Relaxed structures: InAs/In0.25Al0.75As0.5625Sb0.4375 on In0.75Al0.25As(001)

Each layer is strained to the substrate's lattice, and an alloy is one quasirandom cell.

A superlattice of the two layers (Al17As39In31Sb9), relaxed in r2SCAN:
96
Lattice="8.4584 0 0 0 8.4584 0 0 0 36.5087" pbc="T T T"
In 8.446 0.042 0.731
In 4.243 8.432 0.67
In 4.272 4.235 0.761
In 8.415 4.182 0.827
As 2.132 0.006 2.253
As 2.132 4.212 2.292
As 6.327 8.443 2.286
As 6.325 4.23 2.38
In 2.115 6.347 3.828
In 2.136 2.101 3.851
In 6.325 2.084 3.874
In 6.343 6.362 3.888
As 0.008 2.105 5.399
As 4.224 2.105 5.438
As 0.016 6.347 5.412
As 4.213 6.347 5.417
In 0.006 0.001 6.969
In 0.004 4.223 6.964
In 4.226 4.232 6.978
In 4.224 8.45 6.983
As 2.111 4.229 8.537
As 6.348 4.23 8.532
As 2.111 8.458 8.529
As 6.348 8.456 8.523
In 2.114 2.106 10.085
In 6.346 2.108 10.087
In 2.114 6.353 10.087
In 6.346 6.351 10.089
As 0.004 2.095 11.645
As 4.226 2.095 11.641
As 0.003 6.369 11.644
As 4.227 6.365 11.646
In 0.003 0.002 13.241
In 4.229 0.005 13.24
In 0.016 4.234 13.158
In 4.214 4.227 13.164
As 2.112 4.237 14.73
As 6.347 4.227 14.671
As 2.116 0.001 14.819
As 6.345 0.009 14.809
In 2.102 2.156 16.33
In 6.361 2.183 16.298
In 2.119 6.31 16.343
In 6.339 6.283 16.277
As 8.446 2.231 17.903
As 4.246 2.259 17.856
As 4.262 6.233 17.878
As 8.426 6.228 17.863
In 4.325 0.031 19.249
Al 4.249 4.233 19.335
Al 8.441 4.25 19.334
In 8.356 8.443 19.294
As 6.348 4.216 20.732
As 2.113 4.303 20.679
As 6.32 0.019 20.938
Sb 2.131 8.379 20.897
Al 6.28 6.294 22.143
Al 6.344 2.166 22.212
Al 2.201 6.17 22.29
In 2.085 2.259 22.358
As 4.295 6.204 23.612
As 4.372 2.23 23.678
Sb 8.413 6.321 23.739
As 8.288 2.143 23.765
Al 4.369 4.226 25.097
In 4.317 8.437 25.082
Al 8.324 0.118 25.205
Al 8.31 4.12 25.219
Sb 2.146 4.189 26.58
As 6.301 4.206 26.627
As 6.389 0.035 26.737
Sb 2.051 0.053 26.718
Al 6.354 6.304 27.965
Al 6.264 2.175 28.088
Al 2.097 6.302 28.16
Al 2.241 2.174 28.287
As 4.312 2.249 29.622
Sb 8.383 6.214 29.643
Sb 4.296 6.25 29.604
Sb 8.42 2.232 29.663
In 4.364 0.108 31.134
Al 4.286 4.142 31.225
In 8.307 8.444 31.268
Al 8.418 4.231 31.381
As 2.168 4.264 32.598
As 6.299 4.187 32.743
Sb 2.154 8.388 32.765
As 6.284 0.03 32.92
Al 6.222 6.3 34.12
Al 6.325 2.147 34.239
Al 2.264 6.176 34.158
In 2.108 2.228 34.291
Sb 0.005 6.291 35.547
As 4.252 6.284 35.606
As 4.337 2.147 35.696
As 8.331 2.156 35.688
